Relaxed surfaces of LuCsO2 (P21/m)

Miller indices refer to the conventional cell with roughly a = 5.9 Å, b = 6.8 Å, c = 22.5 Å, beta = 92.8°. A slab's termination, or an adsorbate's site, needn't be the most stable one. Unless it was free, the lattice is the bulk crystal's, which may come from another functional.

A (001) slab (12 Cs, 12 Lu and 24 O atoms), relaxed in r2SCAN+rVV10:
48
Lattice="5.9233 0 0 0 6.8287 0 0 0 36.2267" pbc="T T F"
Cs 5.666 1.707 8.198
Cs 2.108 5.122 8.175
O 3.855 1.707 10.214
O 0.854 3.424 10.192
O 0.854 6.819 10.192
O 3.771 5.122 10.268
Lu 1.859 1.707 11.269
Lu 4.795 3.429 11.302
Lu 4.795 6.814 11.302
Lu 1.828 5.122 11.43
O 2.821 0.011 12.446
O 5.806 1.707 12.415
O 2.821 3.403 12.446
O 5.78 5.122 12.458
Cs 0.851 0.007 14.725
Cs 3.815 1.707 14.681
Cs 0.851 3.407 14.725
Cs 3.817 5.122 14.752
O 5.789 1.707 16.999
O 2.827 3.416 17
O 5.788 5.122 17.002
O 2.827 6.827 17
Lu 4.801 0 18.113
Lu 1.841 1.707 18.108
Lu 4.801 3.414 18.113
Lu 1.837 5.122 18.119
O 0.852 0.001 19.226
O 3.814 1.707 19.225
O 0.852 3.413 19.226
O 3.813 5.122 19.227
Cs 5.785 1.707 21.474
Cs 2.828 3.421 21.502
Cs 5.787 5.122 21.546
Cs 2.828 6.822 21.502
O 3.822 1.707 23.769
O 0.858 3.425 23.78
O 3.796 5.122 23.811
O 0.858 6.818 23.78
Lu 1.851 1.707 24.797
Lu 4.807 0.015 24.924
Lu 4.807 3.4 24.924
Lu 1.82 5.122 24.958
O 2.824 0.01 26.035
O 5.831 1.707 25.958
O 2.824 3.404 26.035
O 5.747 5.122 26.012
Cs 3.936 5.122 28.028
Cs 1.571 1.707 28.052

A (001) slab (24 Cs, 24 Lu and 48 O atoms), relaxed in r2SCAN+rVV10 with the first 52 atoms held:
96
Lattice="5.9233 0 0 0 6.8287 0 0 0 58.5825" pbc="T T F"
Lu 4.801 0 18.113
Lu 1.841 1.707 18.108
Lu 4.801 3.414 18.113
Lu 1.837 5.122 18.119
O 0.852 0.001 19.226
O 3.814 1.707 19.225
O 0.852 3.413 19.226
O 3.813 5.122 19.227
Cs 5.784 1.707 21.474
Cs 2.828 3.421 21.501
Cs 5.786 5.122 21.546
Cs 2.828 6.822 21.501
O 3.821 1.707 23.769
O 0.857 3.425 23.779
O 3.798 5.122 23.811
O 0.857 6.818 23.779
Lu 1.848 1.707 24.793
Lu 4.808 0.015 24.926
Lu 4.808 3.399 24.926
Lu 1.819 5.122 24.952
O 2.823 0.01 26.03
O 5.827 1.707 25.96
O 2.823 3.405 26.03
O 5.752 5.122 26.016
Cs 1.609 1.707 28.037
Cs 3.91 5.122 28.013
Cs 0.947 5.122 30.546
Cs 4.57 1.707 30.57
O 2.728 1.707 32.567
O 5.656 3.424 32.552
O 2.652 5.122 32.622
O 5.656 6.819 32.552
Lu 0.738 1.707 33.63
Lu 3.672 3.429 33.656
Lu 3.672 6.814 33.656
Lu 0.708 5.122 33.79
O 1.7 0.011 34.803
O 4.682 1.707 34.771
O 1.7 3.404 34.803
O 4.659 5.122 34.814
Cs 2.694 1.707 37.037
Cs 5.652 0.007 37.082
Cs 5.652 3.407 37.082
Cs 2.695 5.122 37.108
O 4.667 1.707 39.355
O 1.705 3.416 39.356
O 4.666 5.122 39.358
O 1.705 6.827 39.356
Lu 3.679 0 40.469
Lu 0.719 1.707 40.464
Lu 3.679 3.414 40.469
Lu 0.715 5.122 40.474
Cs 5.666 1.707 8.198
Cs 2.108 5.122 8.175
O 3.855 1.707 10.214
O 0.854 3.424 10.192
O 0.854 6.819 10.192
O 3.771 5.122 10.268
Lu 1.859 1.707 11.269
Lu 4.795 3.429 11.302
Lu 4.795 6.814 11.302
Lu 1.828 5.122 11.43
O 2.821 0.011 12.446
O 5.806 1.707 12.415
O 2.821 3.403 12.446
O 5.78 5.122 12.458
Cs 0.851 0.007 14.725
Cs 3.815 1.707 14.681
Cs 0.851 3.407 14.725
Cs 3.817 5.122 14.752
O 5.789 1.707 16.999
O 2.827 3.416 17
O 5.788 5.122 17.002
O 2.827 6.827 17
O 5.653 0.001 41.582
O 2.692 1.707 41.581
O 5.653 3.413 41.582
O 2.691 5.122 41.583
Cs 4.663 1.707 43.83
Cs 1.706 3.421 43.857
Cs 4.664 5.122 43.902
Cs 1.706 6.822 43.857
O 2.699 1.707 46.124
O 5.659 3.425 46.136
O 5.659 6.818 46.136
O 2.674 5.122 46.167
Lu 0.728 1.707 47.153
Lu 3.685 0.015 47.28
Lu 3.685 3.4 47.28
Lu 0.697 5.122 47.313
O 4.709 1.707 48.314
O 1.702 0.01 48.391
O 1.702 3.404 48.391
O 4.625 5.122 48.368
Cs 0.449 1.707 50.408
Cs 2.814 5.122 50.384
